Relaxed surfaces of Al2VO4 (Imma)

Miller indices refer to the conventional cell with roughly a = 5.7 Å, b = 5.8 Å, c = 8.2 Å. A slab's termination, or an adsorbate's site, needn't be the most stable one. Unless it was free, the lattice is the bulk crystal's, which may come from another functional.

A (011) slab (24 Al, 48 O and 12 V atoms), relaxed in r2SCAN with the first 28 atoms held:
84
Lattice="5.7586 0 0 -0.1989 10.0898 0 0 0 27.7467" pbc="T T F"
V 4.514 2.669 11.884
V 1.535 7.713 11.884
Al 1.684 4.399 12.508
Al 4.463 9.444 12.508
O 1.646 0.974 13.078
O 4.741 1.018 13.126
O 0.207 3.527 13.118
O 3.178 3.665 13.126
O 4.426 6.019 13.078
O 1.762 6.063 13.126
O 2.987 8.572 13.118
O 0.2 8.71 13.126
Al 0.293 1.876 14.185
V 3.172 1.876 14.185
Al 4.562 4.399 14.185
V 0.193 6.921 14.185
Al 3.073 6.921 14.185
Al 1.583 9.444 14.185
O 3.166 0.088 15.244
O 1.604 2.735 15.245
O 0.187 5.133 15.244
O 4.384 7.78 15.245
O 0.378 0.226 15.253
O 4.699 2.778 15.293
O 3.158 5.271 15.253
O 1.72 7.823 15.293
Al 1.682 4.399 15.863
Al 4.462 9.444 15.863
V 1.437 4.275 7.188
V 4.217 9.32 7.188
Al 1.611 0.954 7.768
Al 4.39 5.999 7.768
O 0.098 0.058 8.472
O 3.138 0.192 8.461
O 1.653 2.675 8.457
O 2.877 5.103 8.472
O 0.159 5.237 8.461
O 4.433 7.72 8.457
O 4.394 2.601 8.674
O 1.415 7.646 8.674
Al 4.495 0.995 9.541
Al 3.039 3.471 9.539
Al 1.517 6.04 9.541
Al 0.06 8.516 9.539
V 0.122 3.472 9.58
V 2.902 8.517 9.58
O 0.123 1.703 10.66
O 3.049 1.819 10.672
O 4.348 4.336 10.661
O 1.642 4.383 10.682
O 2.903 6.748 10.66
O 0.07 6.864 10.672
O 1.369 9.381 10.661
O 4.422 9.428 10.682
Al 1.604 0.955 11.266
Al 4.384 5.999 11.266
V 1.833 1.086 16.505
V 4.613 6.131 16.505
Al 4.721 2.792 17.07
Al 1.742 7.837 17.07
O 3.289 1.946 17.707
O 0.431 2.022 17.724
O 1.735 4.43 17.701
O 4.755 4.45 17.724
O 0.31 6.991 17.707
O 3.211 7.067 17.724
O 1.776 9.495 17.724
O 4.515 9.475 17.701
V 0.458 0.273 18.846
V 3.238 5.318 18.846
Al 3.326 0.245 18.911
Al 1.818 2.799 18.911
Al 0.348 5.29 18.911
Al 4.598 7.844 18.911
O 1.926 1.14 19.68
O 4.706 6.185 19.68
O 0.408 3.646 19.838
O 3.188 8.691 19.838
O 4.686 1.066 19.861
O 3.193 3.595 19.861
O 1.708 6.111 19.861
O 0.214 8.64 19.861
Al 4.691 2.774 20.005
Al 1.712 7.819 20.005
